Relaxed point defects in AgAu2O15Sc6Ga3 (Cmc21)

Each is one defect in a periodic cell, named by the atoms that it adds and removes. Nearby atoms may have rearranged, and its site needn't be the most stable one. Unless it was free, the lattice is the bulk crystal's, which may come from another functional.

Sc in place of one O atom (Ag6Au12Ga18O89Sc37, charge +2, atomic moments summing to 0.6 μB), loosely relaxed in r2SCAN:
162
Lattice="-9.7895 0 0 -4.8947 -8.4784 0 0 0 23.925" pbc="T T T"
Au -11.484 -8.474 0.003
Ag -9.678 -5.663 0.007
Au -3.275 -5.661 -0.002
Au -6.587 -5.648 -0.001
Au -8.167 -2.832 0.005
Ag -4.789 -2.843 0
Au -1.688 -2.821 0.001
Ag -9.681 -0.019 0.002
Au -3.269 -0.008 0
O -8.196 -8.43 2.032
O -6.638 -5.704 2.034
O -3.301 -5.603 2.033
O -1.736 -2.888 2.035
O -8.195 -2.778 2.04
O -6.642 -0.058 2.037
O -9.768 -5.712 2.098
O -4.878 -2.899 2.091
O -9.764 -0.068 2.095
Sc -11.454 -6.609 2.928
Sc -4.938 -6.63 2.907
Sc -9.83 -3.802 2.928
Sc -6.559 -3.784 2.937
Sc -4.941 -0.982 2.904
Sc -1.661 -0.964 2.922
Sc -8.219 -6.603 3.234
Sc -3.321 -3.788 3.236
Sc -8.216 -0.959 3.248
O -9.935 -7.639 4.037
O -6.488 -7.602 4.028
O -3.311 -1.797 4.033
O -13.098 -7.434 4.059
O -11.381 -4.781 4.06
O -5.033 -4.816 4.059
O -8.196 -4.606 4.067
O -9.924 -1.989 4.057
O -6.484 -1.955 4.057
O -8.228 -6.613 5.707
O -3.323 -3.789 5.739
O -8.22 -0.957 5.738
Ga -9.845 -7.573 5.948
Ga -6.609 -7.582 5.928
Ga -3.315 -1.902 5.95
Ga -13.104 -7.554 5.976
Ga -11.485 -4.738 5.986
Ga -8.206 -4.733 5.991
Ga -4.946 -4.744 5.978
Ga -9.847 -1.92 5.984
Ga -6.585 -1.908 5.979
O -1.685 -0.976 6.118
O -11.466 -6.619 6.179
O -4.977 -6.641 6.222
O -9.856 -3.812 6.24
O -6.563 -3.795 6.198
O -4.944 -0.975 6.196
O -13.092 -7.622 7.95
O -9.738 -7.511 7.912
O -6.762 -7.538 7.883
O -8.19 -4.844 7.947
O -3.291 -2 7.922
O -9.761 -1.852 7.931
O -6.696 -1.831 7.926
O -11.625 -4.697 7.972
O -4.81 -4.708 7.956
Sc -5.061 -6.694 8.592
Sc -11.392 -6.642 8.75
Sc -9.844 -3.812 8.775
Sc -6.56 -3.772 8.801
Sc -4.954 -0.975 8.775
Sc -1.678 -0.958 8.835
Sc -8.241 -6.616 9.114
Sc -3.326 -3.687 9.059
Sc -8.232 -0.944 9.106
O -5.043 -8.442 9.837
O -11.396 -8.456 9.929
O -6.478 -5.672 9.885
O -9.95 -5.648 9.874
O -8.195 -2.889 9.924
O -11.395 -2.802 9.948
O -5.016 -2.782 9.859
O -3.331 -0.099 9.937
Au -3.711 -5.815 10.937
Ag -8.878 -5.281 11.787
Ag -5.018 -8.477 11.938
Au -6.283 -5.702 11.93
Ag -4.968 -2.799 11.942
Au -8.097 -2.664 11.945
Au -11.382 -8.452 11.951
Au -8.184 -8.45 11.966
Au -11.349 -2.868 11.971
Sc -11.427 -5.699 12.593
O -4.919 -8.47 14.041
O -11.346 -8.429 13.975
O -8.129 -8.37 13.997
O -10.012 -5.65 14.01
O -6.364 -5.686 13.964
O -12.83 -5.583 13.954
O -11.337 -2.905 13.999
O -4.917 -2.823 14.02
O -8.087 -2.676 13.976
Sc -8.124 -4.683 14.735
Sc -3.239 -1.857 14.802
Sc -13.048 -7.536 14.907
Sc -4.845 -4.664 15.028
Sc -9.75 -1.84 15.046
Sc -6.478 -7.518 15.143
Sc -9.757 -7.515 15.152
Sc -6.476 -1.882 15.156
Sc -11.376 -4.664 15.41
O -8.141 -6.432 15.942
O -6.569 -3.839 15.95
O -4.752 -6.563 15.986
O -9.605 -3.764 15.992
O -3.267 -3.63 16.013
O -1.682 -1.003 15.978
O -4.766 -0.949 15.984
O -8.127 -0.832 16
O -11.482 -6.66 16.059
O -6.487 -7.507 17.683
O -11.373 -4.672 17.716
O -6.481 -1.873 17.709
O -9.731 -7.507 17.779
O -4.863 -4.677 17.838
O -9.753 -1.848 17.828
Ga -8.109 -6.563 17.933
Ga -6.492 -3.752 17.934
Ga -1.598 -0.914 17.939
Ga -11.379 -6.582 17.992
Ga -4.86 -6.557 17.951
Ga -9.733 -3.722 17.968
Ga -3.241 -3.736 17.977
Ga -8.114 -0.927 17.96
Ga -4.859 -0.914 17.953
O -13.027 -7.52 18.191
O -8.119 -4.688 18.178
O -3.232 -1.855 18.183
O -8.098 -6.683 19.87
O -11.307 -6.511 19.889
O -4.964 -6.525 19.878
O -3.193 -3.855 19.888
O -9.85 -3.701 19.886
O -6.425 -3.683 19.879
O -8.089 -1.034 19.884
O -4.964 -0.862 19.877
O -1.526 -0.853 19.874
Sc -13.037 -7.526 20.707
Sc -8.134 -4.698 20.703
Sc -3.243 -1.865 20.701
Sc -9.751 -7.503 20.984
Sc -6.481 -7.522 21.008
Sc -11.373 -4.692 21.032
Sc -4.866 -4.673 20.965
Sc -6.481 -1.873 21.019
Sc -9.755 -1.848 20.967
O -14.584 -8.432 21.836
O -9.685 -5.605 21.842
O -4.79 -2.777 21.836
O -11.439 -8.414 21.899
O -13.033 -5.701 21.893
O -6.544 -5.59 21.895
O -8.138 -2.872 21.9
O -1.649 -2.757 21.896
O -3.238 -0.048 21.894

Sc in place of one O atom (Ag6Au12Ga18O89Sc37, charge +4, atomic moments summing to 0.6 μB), relaxed in r2SCAN:
162
Lattice="-9.7895 0 0 -4.8947 -8.4784 0 0 0 23.925" pbc="T T T"
Au -3.332 -0.099 0.005
Au -13.035 -5.784 0.054
Sc -8.386 -0.65 0.84
O -9.899 -5.595 2.047
O -6.534 -5.536 2.036
O -4.991 -2.757 2.046
O -1.655 -2.696 2.02
O -8.223 -2.512 1.976
O -3.308 -0.012 2.036
O -11.685 -8.427 2.081
O -3.316 -5.727 2.106
O -14.574 -8.437 2.202
Sc -8.226 -6.533 2.92
Sc -3.319 -3.707 2.882
Sc -9.856 -3.706 2.996
Sc -11.402 -6.478 3.14
Sc -5.012 -6.48 3.132
Sc -6.537 -3.688 3.135
Sc -4.923 -0.926 3.078
Sc -1.705 -0.908 3.23
Sc -8.205 -0.911 3.594
O -9.776 -7.488 3.994
O -6.659 -7.428 4.003
O -8.232 -4.66 3.974
O -11.495 -4.58 4.004
O -4.887 -4.612 4.02
O -3.341 -1.915 4.023
O -9.857 -1.926 4.096
O -6.521 -1.844 4.091
O -11.571 -6.616 5.637
O -4.844 -6.622 5.671
O -6.561 -3.742 5.845
O -1.679 -0.891 5.77
O -8.209 -0.823 5.777
O -4.933 -0.905 5.916
Ga -9.858 -7.504 5.983
Ga -6.56 -7.49 6.005
Ga -11.483 -4.695 5.98
Ga -8.205 -4.666 5.977
Ga -4.931 -4.697 6
O -9.85 -3.754 5.998
Ga -3.306 -1.846 6.006
O -8.214 -6.556 6.098
O -3.313 -3.734 6.143
Ga -9.871 -1.87 6.085
Ga -6.541 -1.862 6.087
Ga -13.096 -7.482 6.283
O -9.949 -7.512 7.9
O -6.457 -7.526 7.907
O -11.436 -4.815 7.903
O -4.994 -4.807 7.908
O -8.15 -4.618 7.911
O -3.251 -1.772 7.92
O -9.799 -1.808 7.951
O -6.628 -1.837 7.952
O -13.076 -7.507 8.083
Sc -8.205 -6.558 8.781
Sc -3.306 -3.751 8.793
Sc -9.818 -3.779 8.944
Sc -6.559 -3.76 9.027
Sc -4.918 -0.924 8.992
Sc -4.952 -6.572 9.149
Sc -8.201 -0.934 9.142
Sc -1.663 -0.912 9.067
Sc -11.421 -6.552 9.157
O -4.89 -2.825 9.832
O -8.205 -8.39 9.914
O -9.744 -5.627 9.884
O -1.684 -2.853 9.9
O -4.942 -8.471 9.985
O -6.632 -5.65 9.954
O -3.302 -5.55 9.97
O -8.21 -2.841 9.982
O -6.528 -0.009 10.013
Au -11.366 -8.468 12.043
Au -8.178 -8.439 11.971
Ag -9.708 -5.694 11.99
Au -6.52 -5.638 11.996
Au -3.285 -5.607 12.008
Ag -4.86 -2.897 11.956
Au -11.395 -2.829 11.96
Au -8.187 -2.835 12.02
Ag -9.809 -0.081 12.058
O -8.169 -8.462 14
O -6.424 -5.641 14.016
O -3.275 -5.647 14.027
O -11.315 -2.817 13.993
O -8.173 -2.813 14.035
O -11.318 -8.463 14.051
O -9.746 -5.742 14.074
O -4.859 -2.915 14.056
O -9.743 -0.094 14.113
Sc -6.472 -7.567 14.938
Sc -11.366 -4.738 14.927
Sc -8.128 -4.739 14.923
Sc -6.468 -1.916 14.935
Sc -3.231 -1.915 14.897
Sc -13.022 -7.564 14.959
Sc -9.746 -7.539 15.214
Sc -4.849 -4.713 15.205
Sc -9.748 -1.891 15.229
O -4.854 -6.694 16.037
O -11.469 -6.566 16.038
O -8.01 -6.566 16.031
O -9.743 -3.881 16.035
O -6.58 -3.749 16.038
O -3.121 -3.734 16.026
O -4.838 -1.058 16.032
O -8.009 -0.926 16.047
O -1.699 -0.926 16.035
O -9.735 -7.546 17.756
O -4.837 -4.727 17.761
O -9.739 -1.894 17.757
Ga -8.091 -6.619 17.939
Ga -6.477 -3.791 17.95
Ga -4.834 -0.961 17.944
Ga -11.378 -6.614 17.96
Ga -4.837 -6.609 17.963
Ga -9.747 -3.785 17.951
Ga -3.203 -3.792 17.954
Ga -8.102 -0.96 17.968
Ga -1.584 -0.963 17.957
O -11.367 -4.734 18.149
O -13.008 -7.558 18.153
O -6.458 -7.561 18.154
O -8.115 -4.735 18.186
O -6.468 -1.906 18.176
O -3.205 -1.912 18.187
O -11.304 -6.666 19.925
O -8.147 -6.697 19.907
O -6.373 -3.857 19.907
O -3.286 -3.865 19.933
O -9.755 -3.671 19.913
O -8.179 -1.011 19.944
O -1.482 -1.001 19.942
O -4.829 -0.85 19.903
O -4.838 -6.527 19.954
Sc -8.121 -4.75 20.683
Sc -6.436 -1.924 20.712
Sc -3.222 -1.926 20.744
Sc -13.003 -7.566 20.795
Sc -6.454 -7.57 20.755
Sc -11.356 -4.741 20.78
Sc -9.719 -7.534 20.996
Sc -9.737 -1.906 21.049
Sc -4.837 -4.715 21.061
O -9.717 -5.605 21.837
O -6.55 -5.681 21.928
O -11.428 -2.879 21.92
O -8.031 -2.94 21.872
O -4.845 -2.773 21.851
O -3.168 -0.066 21.929
O -6.468 -0.046 21.91
O -12.949 -5.725 21.972
O -9.651 -0.016 21.985
Ag -5.64 -7.937 23.818
Au -11.048 -8.25 23.89
Ag -9.828 -5.546 23.883
Au -6.584 -5.468 23.922
Au -8.087 -3.042 23.852
Ag -4.923 -2.751 23.897
Au -1.649 -2.776 23.916

Sc in place of one O atom (Ag6Au12Ga18O89Sc37, charge -2, atomic moments summing to 0.7 μB), loosely relaxed in r2SCAN:
162
Lattice="-9.7895 0 0 -4.8947 -8.4784 0 0 0 23.925" pbc="T T T"
Au -13.03 -5.649 0.003
Ag -9.745 -5.628 -0.001
Au -1.709 -2.833 0.037
Ag -9.792 -0.011 0.022
Au -3.221 -0.003 0.024
O -6.7 -5.71 2.013
O -3.337 -5.629 2.028
O -8.223 -2.807 2.015
O -6.708 -0.071 2.017
O -8.195 -8.476 2.057
O -9.835 -5.757 2.068
O -4.949 -2.945 2.057
O -1.802 -2.864 2.069
O -0.074 -0.129 2.112
Sc -9.883 -3.823 2.837
Sc -4.985 -1.01 2.842
Sc -5.002 -6.664 2.852
Sc -11.506 -6.647 2.941
Sc -6.61 -3.815 2.949
Sc -8.266 -6.644 3.208
Sc -3.384 -3.812 3.21
Sc -8.266 -0.986 3.213
Sc -1.719 -0.985 3.152
O -9.968 -7.69 3.985
O -13.182 -7.463 4.008
O -6.523 -7.534 4.014
O -5.073 -4.862 4.014
O -11.418 -4.787 4.01
O -8.28 -4.649 4.006
O -9.902 -2.083 4.018
O -6.528 -1.956 4.001
O -3.455 -1.862 4.002
O -8.284 -6.668 5.648
O -3.387 -3.815 5.686
O -8.269 -0.982 5.671
O -1.748 -0.997 5.712
Ga -13.17 -7.587 5.939
Ga -9.889 -7.619 5.926
Ga -11.548 -4.802 5.908
Ga -8.236 -4.784 5.916
Ga -5.009 -4.787 5.941
Ga -9.906 -1.918 5.947
Ga -6.623 -1.928 5.924
Ga -6.681 -7.618 5.984
O -11.512 -6.698 5.99
O -6.619 -3.813 6.018
Ga -3.356 -1.937 5.965
O -4.977 -1.006 6.134
O -5.047 -6.686 6.17
O -9.891 -3.835 6.178
O -8.18 -4.976 7.818
O -11.742 -4.839 7.788
O -9.931 -1.766 7.827
O -6.735 -1.84 7.823
O -6.821 -7.672 7.905
O -13.138 -7.644 7.874
O -9.805 -7.511 7.872
O -4.916 -4.757 7.868
O -3.249 -1.961 7.888
Sc -9.833 -3.805 8.447
Sc -5.129 -6.751 8.611
Sc -11.484 -6.702 8.711
Sc -5.005 -1.017 8.752
Sc -6.648 -3.781 8.853
Sc -3.439 -3.751 8.906
Sc -8.271 -1.009 9.036
Sc -8.309 -6.628 9.137
Sc -1.704 -1.081 9.248
O -8.326 -2.946 9.6
O -11.368 -3.153 9.656
O -5.075 -2.799 9.732
O -4.995 -8.427 9.797
O -6.544 -5.696 9.844
O -10.072 -5.575 9.767
O -3.468 -0.105 9.937
O -6.561 -0.025 9.885
Au -3.596 -5.706 11.052
Sc -11.013 -4.399 11.174
Au -11.366 -8.355 11.947
Au -6.351 -5.59 11.896
Ag -14.368 -8.195 11.955
Ag -3.974 -3.085 11.952
Au -3.428 -0.166 12.003
Au -8.753 -3.48 12.142
Au -1.344 -1.876 12.098
Ag -9.047 -6.134 12.151
O -6.358 -5.587 13.946
O -11.28 -8.378 13.989
O -8.164 -8.391 14.04
O -14.596 -8.458 14.109
O -12.964 -5.548 14.078
O -4.815 -2.803 14.057
O -9.795 -5.704 14.226
O -8.09 -2.64 14.192
O -11.253 -2.798 14.306
Sc -6.426 -7.484 14.946
Sc -12.973 -7.438 14.905
Sc -8.105 -4.611 14.87
Sc -3.173 -1.865 14.951
Sc -6.42 -1.832 14.956
Sc -11.359 -4.674 15.09
Sc -4.771 -4.641 15.055
Sc -9.715 -7.453 15.277
Sc -9.682 -1.825 15.263
O -11.469 -6.568 16.129
O -4.829 -6.597 16.06
O -7.949 -6.474 16.055
O -9.614 -3.832 16.124
O -6.501 -3.725 16.053
O -3.187 -3.667 16.114
O -4.803 -0.98 16.08
O -7.943 -0.773 16.1
O -1.671 -0.779 16.086
O -9.692 -7.472 17.775
O -9.713 -1.819 17.763
O -4.819 -4.67 17.917
Ga -11.347 -6.552 18.018
Ga -8.058 -6.54 17.969
Ga -4.819 -6.537 17.966
Ga -9.698 -3.712 18.002
Ga -6.441 -3.734 17.953
Ga -3.199 -3.73 18.01
Ga -8.068 -0.884 17.978
Ga -4.813 -0.89 17.976
Ga -1.561 -0.89 17.984
O -11.339 -4.66 18.117
O -6.437 -7.486 18.208
O -6.438 -1.85 18.187
O -3.188 -1.84 18.211
O -12.994 -7.479 18.259
O -8.068 -4.669 18.256
O -8.174 -6.631 19.936
O -6.372 -3.768 19.945
O -9.746 -3.602 19.938
O -8.175 -0.974 19.93
O -1.47 -0.961 19.94
O -4.826 -0.768 19.93
O -11.253 -6.588 19.951
O -4.836 -6.444 19.958
O -3.237 -3.786 19.96
Sc -8.097 -4.677 20.734
Sc -13.007 -7.503 20.755
Sc -6.441 -7.502 20.782
Sc -11.335 -4.671 20.849
Sc -6.443 -1.852 20.77
Sc -3.206 -1.844 20.776
Sc -9.714 -7.482 21.103
Sc -4.832 -4.655 21.069
Sc -9.72 -1.825 21.103
O -11.422 -8.472 21.902
O -14.608 -8.367 21.874
O -12.928 -5.655 21.918
O -6.53 -5.642 21.9
O -9.699 -5.534 21.866
O -8.028 -2.828 21.901
O -1.625 -2.807 21.945
O -4.819 -2.706 21.852
O -3.132 -0.001 21.929
Au -6.607 -5.675 23.911
Au -8.127 -2.817 23.912
Ag -4.863 -2.811 23.912
Au -6.613 -0.031 23.913

Sc in place of one Ag atom (Ag5Au12Ga18O90Sc37, charge +2), relaxed in r2SCAN:
162
Lattice="-9.7895 0 0 -4.8947 -8.4784 0 0 0 23.925" pbc="T T T"
Ag -9.791 -5.537 -0.001
O -4.895 -8.429 1.875
O -6.47 -5.682 2.005
O -3.318 -5.69 2.007
O -11.379 -2.861 2.013
O -8.196 -2.858 2.008
O -6.491 -0.026 2.005
O -3.284 -0.023 2.006
O -9.781 -5.607 2.072
O -4.887 -2.772 2.067
Sc -11.398 -6.592 2.975
Sc -8.17 -6.588 2.996
Sc -6.511 -3.751 2.963
Sc -3.267 -3.754 2.971
Sc -1.627 -0.953 2.968
Sc -8.153 -0.95 2.961
Sc -9.783 -3.789 3.204
Sc -4.89 -0.963 3.197
Sc -4.889 -6.579 3.277
O -13.002 -7.585 4
O -6.567 -7.587 4.001
O -9.79 -7.488 4.008
O -11.499 -4.749 4.011
O -8.068 -4.738 4.014
O -4.894 -4.646 4.023
O -6.606 -1.912 4.011
O -3.177 -1.909 4.014
O -9.785 -1.799 3.99
O -4.892 -6.598 5.745
O -9.788 -3.771 5.731
O -4.893 -0.955 5.747
Ga -13.046 -7.541 5.988
Ga -9.786 -7.546 5.987
Ga -6.528 -7.539 5.99
O -11.417 -6.601 6.022
O -8.157 -6.599 5.997
Ga -11.424 -4.713 5.983
Ga -8.15 -4.712 5.984
Ga -4.891 -4.709 6.001
O -3.265 -3.766 6.036
Ga -9.786 -1.886 5.975
Ga -6.53 -1.885 5.991
Ga -3.257 -1.885 5.993
O -8.16 -0.942 6.034
O -1.625 -0.942 6.044
O -6.519 -3.765 6.051
O -9.78 -7.622 7.919
O -13.102 -7.5 7.921
O -6.476 -7.493 7.921
O -4.888 -4.801 7.928
O -11.366 -4.677 7.916
O -8.21 -4.686 7.917
O -9.784 -1.978 7.915
O -6.472 -1.842 7.924
O -3.314 -1.85 7.925
Sc -11.403 -6.594 8.874
Sc -8.165 -6.593 8.895
Sc -6.51 -3.766 8.868
Sc -3.269 -3.767 8.883
Sc -8.167 -0.942 8.877
Sc -1.613 -0.942 8.865
Sc -4.889 -6.614 9.068
Sc -9.784 -3.789 9.059
Sc -4.889 -0.962 9.067
O -11.46 -8.46 9.939
O -8.108 -8.464 9.942
O -9.791 -5.706 9.884
O -13.003 -5.637 9.941
O -6.563 -5.632 9.942
O -4.895 -2.882 9.882
O -8.112 -2.812 9.937
O -1.666 -2.809 9.938
O -9.79 -0.057 9.878
Au -11.41 -8.454 11.976
Au -8.157 -8.465 11.978
Ag -9.8 -5.755 11.974
Au -6.51 -5.627 11.977
Au -3.265 -5.637 11.976
Ag -4.902 -2.929 11.975
Au -8.157 -2.81 11.974
Au -1.618 -2.8 11.975
Ag -9.799 -0.108 11.971
O -11.361 -8.454 14.011
O -8.222 -8.456 14.013
O -6.465 -5.624 14.012
O -3.329 -5.627 14.011
O -11.364 -2.796 14.012
O -8.219 -2.798 14.011
O -9.794 -5.734 14.066
O -4.899 -2.907 14.07
O -9.794 -0.081 14.065
Sc -13.069 -7.553 14.902
Sc -6.519 -7.552 14.904
Sc -11.415 -4.724 14.903
Sc -8.174 -4.724 14.902
Sc -6.518 -1.9 14.912
Sc -3.28 -1.9 14.912
Sc -9.794 -7.531 15.202
Sc -4.899 -4.703 15.203
Sc -9.794 -1.874 15.203
O -4.897 -6.697 16.027
O -11.529 -6.555 16.021
O -8.056 -6.554 16.021
O -9.793 -3.867 16.02
O -6.632 -3.728 16.031
O -3.163 -3.729 16.031
O -4.898 -1.046 16.033
O -8.057 -0.899 16.03
O -1.737 -0.899 16.031
O -9.79 -7.534 17.727
O -4.896 -4.711 17.742
O -9.79 -1.879 17.731
Ga -11.423 -6.597 17.939
Ga -8.159 -6.596 17.939
Ga -4.895 -6.596 17.948
Ga -9.791 -3.765 17.942
Ga -6.534 -3.772 17.955
Ga -3.258 -3.773 17.954
Ga -8.158 -0.946 17.957
Ga -4.896 -0.942 17.959
Ga -1.634 -0.946 17.956
O -11.412 -4.717 18.147
O -8.169 -4.716 18.147
O -13.055 -7.541 18.158
O -6.526 -7.54 18.157
O -6.528 -1.886 18.163
O -3.263 -1.888 18.161
O -11.337 -6.659 19.906
O -8.245 -6.657 19.906
O -4.897 -6.503 19.924
O -6.448 -3.835 19.911
O -3.346 -3.837 19.911
O -9.792 -3.639 19.91
O -8.268 -0.995 19.93
O -1.527 -0.994 19.928
O -4.894 -0.819 19.919
Sc -13.038 -7.539 20.712
Sc -6.547 -7.54 20.706
Sc -11.404 -4.715 20.758
Sc -8.185 -4.713 20.757
Sc -6.515 -1.896 20.765
Sc -3.28 -1.898 20.766
Sc -4.899 -4.689 21.045
Sc -9.794 -7.521 21.076
Sc -9.795 -1.892 21.081
O -9.79 -5.579 21.849
O -4.895 -2.756 21.848
O -12.996 -5.705 21.903
O -6.591 -5.697 21.904
O -8.097 -2.87 21.901
O -1.701 -2.875 21.899
O -6.608 -0.03 21.897
O -3.182 -0.029 21.904
O -4.905 -8.41 22.037
Sc -4.964 -7.859 23.917
Au -13.032 -5.697 23.917
Au -6.576 -5.65 23.916
Au -11.449 -2.877 23.918
Au -8.146 -2.873 23.916
Ag -4.885 -2.716 23.921
Au -6.58 -0.028 23.914
Au -3.18 -0.045 23.919

Sc in place of one Ag atom (Ag5Au12Ga18O90Sc37, charge +1, atomic moments summing to 0.6 μB), relaxed in r2SCAN:
162
Lattice="-9.7895 0 0 -4.8947 -8.4784 0 0 0 23.925" pbc="T T T"
Ag -9.81 -5.538 0.002
O -4.879 -8.414 1.967
O -6.471 -5.688 2.014
O -3.317 -5.685 2.029
O -11.363 -2.86 2.026
O -8.206 -2.85 2.02
O -6.48 -0.029 2.025
O -3.313 -0.019 2.028
O -9.779 -5.594 2.086
O -4.889 -2.763 2.079
Sc -3.265 -3.76 2.948
Sc -1.626 -0.947 2.944
Sc -11.401 -6.586 2.955
Sc -8.171 -6.589 2.985
Sc -6.509 -3.755 2.95
Sc -8.152 -0.942 2.968
Sc -9.787 -3.786 3.218
Sc -4.889 -0.958 3.214
Sc -4.882 -6.589 3.263
O -12.979 -7.58 4.027
O -6.581 -7.59 4.019
O -9.796 -7.472 4.029
O -11.508 -4.749 4.03
O -8.059 -4.736 4.028
O -4.896 -4.636 4.033
O -6.612 -1.923 4.031
O -3.166 -1.915 4.028
O -9.789 -1.792 4.017
O -4.892 -6.598 5.749
O -9.787 -3.773 5.741
O -4.893 -0.953 5.752
Ga -13.046 -7.538 5.993
Ga -9.786 -7.543 5.99
Ga -6.527 -7.537 5.989
O -8.158 -6.596 6.037
Ga -11.424 -4.711 5.987
Ga -8.15 -4.711 5.989
Ga -4.891 -4.711 5.996
Ga -9.786 -1.887 5.977
Ga -6.528 -1.884 5.993
Ga -3.257 -1.885 5.989
O -11.416 -6.596 6.081
O -6.519 -3.766 6.099
O -3.266 -3.766 6.079
O -8.16 -0.942 6.082
O -1.625 -0.941 6.1
O -9.776 -7.631 7.928
O -13.113 -7.492 7.93
O -6.468 -7.48 7.927
O -4.886 -4.811 7.932
O -11.356 -4.664 7.926
O -8.22 -4.68 7.926
O -9.781 -1.988 7.922
O -6.461 -1.833 7.931
O -3.326 -1.843 7.93
Sc -6.508 -3.764 8.844
Sc -1.612 -0.939 8.835
Sc -11.402 -6.59 8.851
Sc -8.165 -6.59 8.883
Sc -3.27 -3.763 8.864
Sc -8.166 -0.939 8.858
Sc -4.888 -6.611 9.084
Sc -9.783 -3.785 9.078
Sc -4.888 -0.96 9.083
O -11.465 -8.452 9.938
O -8.098 -8.46 9.94
O -9.792 -5.711 9.886
O -12.996 -5.63 9.94
O -6.567 -5.623 9.942
O -4.896 -2.888 9.882
O -8.102 -2.805 9.936
O -1.673 -2.799 9.935
O -9.792 -0.062 9.876
Au -11.416 -8.453 11.971
Au -8.153 -8.465 11.972
Ag -9.803 -5.76 11.972
Au -6.516 -5.626 11.973
Au -3.261 -5.637 11.972
Ag -4.905 -2.936 11.97
Au -8.156 -2.808 11.969
Au -1.626 -2.802 11.968
Ag -9.801 -0.112 11.966
O -11.363 -8.452 14.005
O -8.221 -8.454 14.005
O -6.467 -5.622 14.005
O -3.326 -5.626 14.005
O -11.365 -2.797 14.003
O -8.217 -2.799 14.003
O -9.794 -5.731 14.061
O -4.899 -2.904 14.062
O -9.793 -0.078 14.058
Sc -13.068 -7.551 14.902
Sc -6.519 -7.55 14.899
Sc -11.414 -4.723 14.906
Sc -8.173 -4.723 14.903
Sc -6.519 -1.898 14.909
Sc -3.28 -1.898 14.906
Sc -9.795 -7.529 15.201
Sc -4.899 -4.701 15.201
Sc -9.793 -1.874 15.198
O -4.899 -6.693 16.015
O -11.526 -6.556 16.015
O -8.057 -6.555 16.013
O -9.792 -3.862 16.01
O -6.629 -3.728 16.02
O -3.166 -3.727 16.018
O -4.898 -1.04 16.02
O -8.06 -0.9 16.019
O -1.734 -0.899 16.016
O -9.791 -7.532 17.713
O -4.896 -4.708 17.721
O -9.79 -1.88 17.716
Ga -11.424 -6.596 17.947
Ga -8.159 -6.596 17.94
Ga -4.895 -6.594 17.943
Ga -9.791 -3.766 17.942
Ga -1.636 -0.947 17.947
Ga -6.534 -3.772 17.954
Ga -3.258 -3.772 17.951
Ga -8.156 -0.945 17.954
Ga -4.896 -0.94 17.954
O -13.056 -7.54 18.127
O -6.525 -7.539 18.133
O -11.413 -4.715 18.115
O -8.167 -4.715 18.116
O -6.525 -1.888 18.131
O -3.266 -1.887 18.127
O -11.341 -6.655 19.902
O -8.244 -6.652 19.896
O -4.895 -6.493 19.903
O -6.452 -3.835 19.904
O -3.342 -3.833 19.898
O -9.79 -3.649 19.9
O -8.255 -0.996 19.911
O -1.538 -0.998 19.903
O -4.897 -0.821 19.905
Sc -13.05 -7.538 20.745
Sc -6.536 -7.543 20.712
Sc -11.41 -4.719 20.783
Sc -8.182 -4.717 20.775
Sc -6.515 -1.895 20.775
Sc -3.28 -1.896 20.775
Sc -9.793 -7.527 21.082
Sc -4.893 -4.694 21.055
Sc -9.798 -1.888 21.064
O -9.787 -5.581 21.844
O -4.895 -2.757 21.839
O -4.898 -8.406 21.945
O -12.995 -5.69 21.893
O -6.586 -5.702 21.902
O -8.102 -2.862 21.899
O -1.699 -2.864 21.888
O -6.603 -0.037 21.895
O -3.187 -0.029 21.885
Sc -5.017 -8.128 23.917
Au -13.047 -5.713 23.921
Au -6.539 -5.686 23.918
Au -11.419 -2.825 23.917
Au -8.174 -2.837 23.921
Ag -4.865 -2.705 23.921
Au -6.572 -0.03 23.922
Au -3.195 -0.047 23.919
